Relaxed structures: Fm-3m Au(100) on P21/c Ag2SiS3(001)

5 cells of Au(100) on 1 of Ag2SiS3(001), with [031] along [100]; the film is strained by +1.7% and +1.3% in the plane and −2.8% along its normal. The learned potential PET-MAD placed the film on the substrate, for up to three pairs of terminations. DFT then relaxed up to 6 Å on each side of the interface, with the rest of the substrate held and the rest of the film rigid, and the same atoms of each slab alone.

The interface (Ag16Au30S24Si8), relaxed in r2SCAN+rVV10:
78
Lattice="6.5875 0 0 0 6.6115 0 0 0 48" pbc="T T F"
Ag 4.303 3.221 7.285
S 6.163 1.689 7.445
S 2.569 4.848 7.419
Ag 0.416 3.919 8.287
S 3.099 1.187 9.076
Si 5.276 1.073 9.243
Si 3.235 5.642 9.238
S 5.388 5.536 9.512
Ag 1.721 2.577 10.66
S 5.896 2.011 11.014
S 2.267 4.996 10.994
Ag 0.806 0.223 12.183
Ag 4.195 3.529 12.152
S 2.739 1.676 13.279
S 5.68 5.317 13.331
Ag 3.27 5.88 13.811
S 6.185 2.176 14.771
Si 1.756 2.28 15.031
Si 6.295 4.332 15.068
S 1.866 4.436 15.328
Ag 4.781 0.731 16.288
S 2.371 1.294 16.768
S 5.312 4.935 16.82
Ag 3.855 3.083 17.947
Ag 0.658 6.388 17.916
S 5.789 1.629 19.044
S 2.142 4.6 19.095
Ag 6.32 4.037 19.575
S 2.647 1.13 20.536
Si 4.806 1.026 20.795
Si 2.757 5.585 20.833
S 4.916 5.482 21.092
Ag 1.243 2.574 22.052
S 5.421 2.011 22.532
S 1.774 4.982 22.584
Ag 0.318 0.223 23.712
Ag 3.708 3.529 23.68
S 2.245 1.743 24.81
S 5.23 5.238 24.825
Ag 2.883 5.984 25.189
S 5.839 2.16 26.551
Si 1.409 2.388 26.623
Si 5.824 4.36 26.627
S 1.413 4.589 26.722
S 2.362 1.724 28.354
S 4.849 4.985 28.357
Ag 5.258 0.885 28.749
Ag 1.938 5.884 28.867
Au 0.869 1.448 30.578
Au 6.323 5.279 30.599
Au 4.896 2.732 30.779
Au 2.328 3.979 30.797
Au 3.654 0.065 30.91
Au 5.669 0.721 32.69
Au 0.321 3.364 32.723
Au 1.591 6.015 32.663
Au 2.916 2.046 32.754
Au 4.314 4.67 32.756
Au 3.623 0.055 34.683
Au 0.991 1.373 34.724
Au 4.939 2.684 34.731
Au 2.299 4.044 34.728
Au 6.258 5.35 34.718
Au 5.598 0.718 36.707
Au 2.963 2.041 36.707
Au 0.328 3.363 36.707
Au 4.28 4.685 36.707
Au 1.645 6.007 36.707
Au 3.618 0.062 38.722
Au 0.983 1.385 38.722
Au 4.936 2.707 38.722
Au 2.301 4.029 38.722
Au 6.253 5.351 38.722
Au 5.595 0.722 40.697
Au 2.96 2.045 40.697
Au 0.325 3.367 40.697
Au 4.278 4.689 40.697
Au 1.643 6.011 40.697

The strained slab of Fm-3m Au(100) alone (Au30), relaxed in r2SCAN+rVV10:
30
Lattice="6.5875 0 0 0 6.6115 0 0 0 23.04" pbc="T T F"
Au 3.628 0.051 6.564
Au 0.995 1.376 6.564
Au 4.946 2.696 6.564
Au 2.312 4.019 6.564
Au 6.263 5.339 6.564
Au 5.604 0.713 8.524
Au 2.969 2.035 8.526
Au 0.334 3.358 8.526
Au 4.285 4.681 8.527
Au 1.65 6.002 8.525
Au 3.625 0.054 10.527
Au 0.99 1.376 10.527
Au 4.943 2.698 10.527
Au 2.308 4.021 10.527
Au 6.26 5.343 10.527
Au 5.601 0.716 12.521
Au 2.966 2.038 12.521
Au 0.331 3.361 12.521
Au 4.283 4.683 12.521
Au 1.648 6.005 12.521
Au 3.621 0.06 14.536
Au 0.986 1.383 14.536
Au 4.939 2.705 14.536
Au 2.304 4.027 14.536
Au 6.256 5.349 14.536
Au 5.598 0.72 16.511
Au 2.963 2.042 16.511
Au 0.328 3.365 16.511
Au 4.281 4.687 16.511
Au 1.646 6.009 16.511

The interface (Ag16Au30S24Si8), relaxed in r2SCAN+rVV10:
78
Lattice="6.5875 0 0 0 6.6115 0 0 0 48" pbc="T T F"
Ag 1.052 6.537 7.289
S 6.018 1.668 7.366
S 2.569 4.672 7.509
Ag 0.326 3.821 8.296
S 3.085 1.165 9.071
Si 5.247 1.034 9.206
Si 3.2 5.605 9.276
S 5.347 5.491 9.519
Ag 1.731 2.574 10.661
S 5.893 2.005 10.956
S 2.252 4.991 11.05
Ag 4.195 3.529 12.148
Ag 0.806 0.223 12.179
S 2.739 1.676 13.275
S 5.68 5.317 13.327
Ag 3.27 5.88 13.807
S 6.185 2.176 14.767
Si 1.756 2.28 15.027
Si 6.295 4.332 15.064
S 1.866 4.436 15.324
Ag 4.781 0.731 16.284
S 2.371 1.294 16.764
S 5.312 4.935 16.816
Ag 3.855 3.083 17.943
Ag 0.658 6.388 17.912
S 5.789 1.629 19.04
S 2.142 4.6 19.091
Ag 6.32 4.037 19.571
S 2.647 1.13 20.532
Si 4.806 1.026 20.791
Si 2.757 5.585 20.829
S 4.916 5.482 21.088
Ag 1.243 2.574 22.049
S 5.421 2.011 22.528
S 1.774 4.982 22.58
Ag 0.318 0.223 23.708
Ag 3.708 3.529 23.677
S 2.176 1.7 24.801
S 5.261 5.294 24.829
Ag 2.895 5.966 25.196
S 5.668 2.316 26.547
Si 1.277 2.296 26.603
Si 5.9 4.475 26.641
S 1.515 4.47 26.719
S 1.907 1.298 28.314
S 5.259 5.416 28.389
Ag 4.406 1.709 28.743
Ag 2.803 4.984 28.868
Au 2.192 2.778 30.595
Au 4.968 3.907 30.573
Au 6.248 1.349 30.777
Au 0.902 5.386 30.795
Au 3.571 0.118 30.904
Au 4.239 2.131 32.686
Au 0.288 3.375 32.719
Au 2.933 4.651 32.656
Au 5.554 5.977 32.747
Au 1.581 0.768 32.76
Au 3.575 0.08 34.681
Au 6.192 1.398 34.729
Au 2.263 2.723 34.714
Au 4.889 4.049 34.719
Au 0.961 5.359 34.724
Au 1.599 0.738 36.703
Au 4.234 2.06 36.703
Au 0.282 3.382 36.703
Au 2.917 4.705 36.703
Au 5.551 6.027 36.703
Au 3.572 0.071 38.719
Au 6.207 1.394 38.719
Au 2.255 2.716 38.719
Au 4.889 4.038 38.719
Au 0.937 5.361 38.719
Au 1.597 0.734 40.694
Au 4.231 2.056 40.694
Au 0.279 3.378 40.694
Au 2.914 4.701 40.694
Au 5.549 6.023 40.694
